Relaxed point defects in ScHf4N4 (C2/m)

Each is one defect in a periodic cell, named by the atoms that it adds and removes. Nearby atoms may have rearranged, and its site needn't be the most stable one. Unless it was free, the lattice is the bulk crystal's, which may come from another functional.

Cu in place of one Sc atom (CuHf32N32Sc7), relaxed in r2SCAN:
72
Lattice="3.92 -6.3858 -6.7807 -3.92 -6.3858 6.7807 -2.7998 0 -13.5422" pbc="T T T"
Hf 0.15 -6.384 -14.92
N -1.334 -7.984 -14.219
N -1.334 -4.784 -14.219
N 1.04 -6.384 -12.906
Hf -0.436 -7.984 -12.224
Hf -0.436 -4.784 -12.224
N -1.842 -9.588 -11.525
N -1.84 -6.384 -11.519
N -1.842 -3.18 -11.525
Hf -3.242 -11.198 -10.932
Hf -3.239 -7.984 -10.898
Hf 2.036 -6.384 -10.915
Hf -3.239 -4.783 -10.898
Hf -3.242 -1.57 -10.932
Hf -0.923 -9.578 -9.431
Hf -0.927 -6.384 -9.428
Hf -0.923 -3.19 -9.431
N -2.343 -11.18 -8.815
N -2.356 -7.984 -8.808
N 2.905 -6.384 -8.821
N -2.356 -4.783 -8.809
N -2.343 -1.588 -8.815
Hf -3.749 -9.598 -8.131
Hf 1.566 -7.963 -8.071
Hf -3.758 -6.384 -8.125
Hf 1.566 -4.805 -8.071
Hf -3.749 -3.17 -8.131
N -5.211 -8.041 -7.466
N -5.21 -4.726 -7.466
N 0.067 -9.58 -7.414
N 0.078 -6.384 -7.418
N 0.067 -3.187 -7.414
Sc -1.404 -11.175 -6.769
Sc -1.395 -7.983 -6.767
Cu -6.276 -6.385 -6.832
Sc -1.395 -4.785 -6.768
Sc -1.404 -1.593 -6.769
N -2.871 -9.579 -6.125
N 2.391 -8.025 -6.066
N -2.871 -6.384 -6.12
N 2.391 -4.742 -6.066
N -2.871 -3.189 -6.125
Hf 0.945 -9.6 -5.406
Hf -4.353 -7.979 -5.442
Hf 0.99 -6.384 -5.422
Hf -4.353 -4.788 -5.443
Hf 0.945 -3.168 -5.407
N -0.469 -11.185 -4.726
N -0.448 -7.986 -4.728
N -5.735 -6.384 -4.711
N -0.448 -4.782 -4.728
N -0.468 -1.583 -4.726
Hf -1.88 -9.583 -4.104
Hf -1.863 -6.384 -4.111
Hf -1.88 -3.185 -4.104
Hf 0.427 -11.199 -2.618
Hf 0.433 -7.986 -2.643
Hf -4.844 -6.384 -2.624
Hf 0.433 -4.781 -2.643
Hf 0.427 -1.569 -2.618
N -0.965 -9.59 -2.011
N -0.966 -6.384 -2.022
N -0.965 -3.177 -2.011
Hf -2.372 -7.987 -1.315
Hf -2.372 -4.781 -1.315
N -3.849 -6.384 -0.639
Sc -0.01 -9.614 0.005
Sc -0.003 -6.384 0
Sc -0.011 -3.153 0.005
N -1.472 -7.981 0.68
N -1.473 -4.787 0.679
Hf -2.96 -6.384 1.377

Cu in place of one Hf atom (CuHf31N32Sc8), relaxed in r2SCAN:
72
Lattice="3.92 -6.3858 -6.7807 -3.92 -6.3858 6.7807 -2.7998 0 -13.5422" pbc="T T T"
Hf 0.193 -6.384 -14.899
N -1.322 -7.982 -14.209
N -1.322 -4.786 -14.209
Sc -2.794 -6.384 -13.527
N 1.057 -6.384 -12.905
Hf -0.425 -7.993 -12.21
Hf -0.425 -4.775 -12.21
N -1.836 -9.604 -11.494
N -1.828 -6.384 -11.509
N -1.836 -3.163 -11.494
Hf -3.237 -11.209 -10.862
Hf -3.245 -7.984 -10.885
Hf 2.073 -6.384 -10.902
Hf -3.245 -4.784 -10.885
Hf -3.238 -1.559 -10.862
Hf -0.99 -9.632 -9.405
Hf -0.952 -6.384 -9.423
Hf -0.991 -3.135 -9.405
N -2.434 -11.12 -8.791
N -2.345 -7.994 -8.797
N 2.938 -6.384 -8.799
N -2.345 -4.774 -8.797
N -2.434 -1.648 -8.791
Hf -3.801 -9.536 -8.09
Hf 1.54 -7.989 -8.125
Hf -3.781 -6.384 -8.131
Hf 1.54 -4.779 -8.125
Hf -3.801 -3.232 -8.09
N 0.057 -9.606 -7.441
N -5.268 -7.969 -7.402
N 0.064 -6.384 -7.434
N -5.268 -4.799 -7.402
N 0.057 -3.162 -7.441
Sc -1.39 -11.207 -6.793
Sc -1.409 -7.988 -6.769
Sc 3.901 -6.384 -6.813
Sc -1.409 -4.78 -6.769
Sc -1.39 -1.561 -6.793
N -2.878 -9.576 -6.107
N 2.442 -7.98 -6.116
N -2.875 -6.384 -6.099
N 2.442 -4.788 -6.115
N -2.878 -3.192 -6.107
Hf 0.969 -9.582 -5.416
Hf -4.363 -7.948 -5.406
Hf 0.968 -6.384 -5.432
Hf -4.363 -4.82 -5.406
Hf 0.969 -3.186 -5.416
N -0.441 -11.175 -4.755
N -5.812 -6.384 -4.79
N -0.441 -1.593 -4.755
N -0.443 -7.991 -4.744
N -0.443 -4.777 -4.744
Hf -1.856 -9.581 -4.117
Hf -1.832 -6.384 -4.126
Hf -1.856 -3.186 -4.117
Cu -4.204 -6.381 -2.91
Hf 0.445 -11.176 -2.652
Hf 0.445 -1.591 -2.652
Hf 0.445 -7.983 -2.638
Hf 0.446 -4.785 -2.638
N -0.972 -9.572 -2.021
N -0.968 -6.384 -2.023
N -0.972 -3.195 -2.021
Hf -2.384 -7.958 -1.322
Hf -2.384 -4.81 -1.323
N -3.808 -6.384 -0.57
Sc -0.008 -9.592 0.011
Sc -0.008 -3.176 0.011
N -1.468 -7.983 0.668
N -1.468 -4.785 0.668
Hf -2.927 -6.384 1.402

Cu in place of one N atom (CuHf32N31Sc8), relaxed in r2SCAN:
72
Lattice="3.92 -6.3858 -6.7807 -3.92 -6.3858 6.7807 -2.7998 0 -13.5422" pbc="T T T"
Hf 0.163 -6.386 -14.891
N -1.32 -7.97 -14.186
N -1.32 -4.802 -14.186
Sc -2.791 -6.386 -13.519
N 1.055 -6.386 -12.891
Hf -0.417 -7.972 -12.2
Hf -0.417 -4.799 -12.2
N -1.885 -9.555 -11.515
N -1.837 -6.386 -11.511
N -1.885 -3.217 -11.515
Hf -3.268 -11.175 -10.887
Hf -3.26 -7.975 -10.886
Hf 2.067 -6.386 -10.896
Hf -3.26 -4.797 -10.886
Hf -3.268 -1.596 -10.887
Hf -0.949 -9.595 -9.443
Hf -0.974 -6.386 -9.413
Hf -0.949 -3.176 -9.443
N -2.342 -11.19 -8.808
N -2.358 -7.995 -8.818
N 2.938 -6.386 -8.816
N -2.358 -4.777 -8.818
N -2.342 -1.581 -8.808
Hf -3.852 -6.386 -8.292
Hf -3.779 -9.573 -8.126
Hf 1.546 -7.989 -8.119
Hf 1.546 -4.783 -8.119
Hf -3.779 -3.198 -8.126
N 0.11 -6.386 -7.461
N 0.088 -9.604 -7.445
N -5.293 -8.021 -7.442
N -5.293 -4.751 -7.442
N 0.088 -3.168 -7.445
Sc -1.401 -11.185 -6.774
Sc -1.323 -8.074 -6.819
Sc -1.323 -4.697 -6.819
Sc -1.401 -1.587 -6.774
N -2.877 -9.635 -6.126
N 2.443 -7.985 -6.116
N 2.443 -4.786 -6.116
N -2.877 -3.137 -6.126
Cu -2.855 -6.386 -6.021
Hf 0.964 -6.386 -5.45
Hf 0.976 -9.594 -5.421
Hf -4.43 -8.084 -5.425
Hf -4.43 -4.688 -5.425
Hf 0.976 -3.178 -5.421
N -0.462 -11.169 -4.744
N -0.388 -7.991 -4.729
N -5.8 -6.386 -4.731
N -0.388 -4.78 -4.729
N -0.462 -1.602 -4.744
Hf -1.869 -9.527 -4.134
Hf -1.869 -3.245 -4.134
Hf -1.705 -6.386 -3.941
Hf 0.419 -11.161 -2.658
Hf -4.816 -6.386 -2.682
Hf 0.419 -1.61 -2.658
Hf 0.484 -7.993 -2.634
Hf 0.484 -4.779 -2.634
N -0.966 -9.569 -2.027
N -0.966 -3.202 -2.027
N -0.89 -6.386 -1.942
Hf -2.363 -7.972 -1.315
Hf -2.363 -4.799 -1.315
N -3.853 -6.386 -0.632
Sc -0.021 -9.562 -0.006
Sc -0.021 -3.209 -0.006
N -1.471 -7.97 0.682
N -1.471 -4.801 0.682
Hf -2.952 -6.386 1.366
Sc -3.913 -6.386 6.763
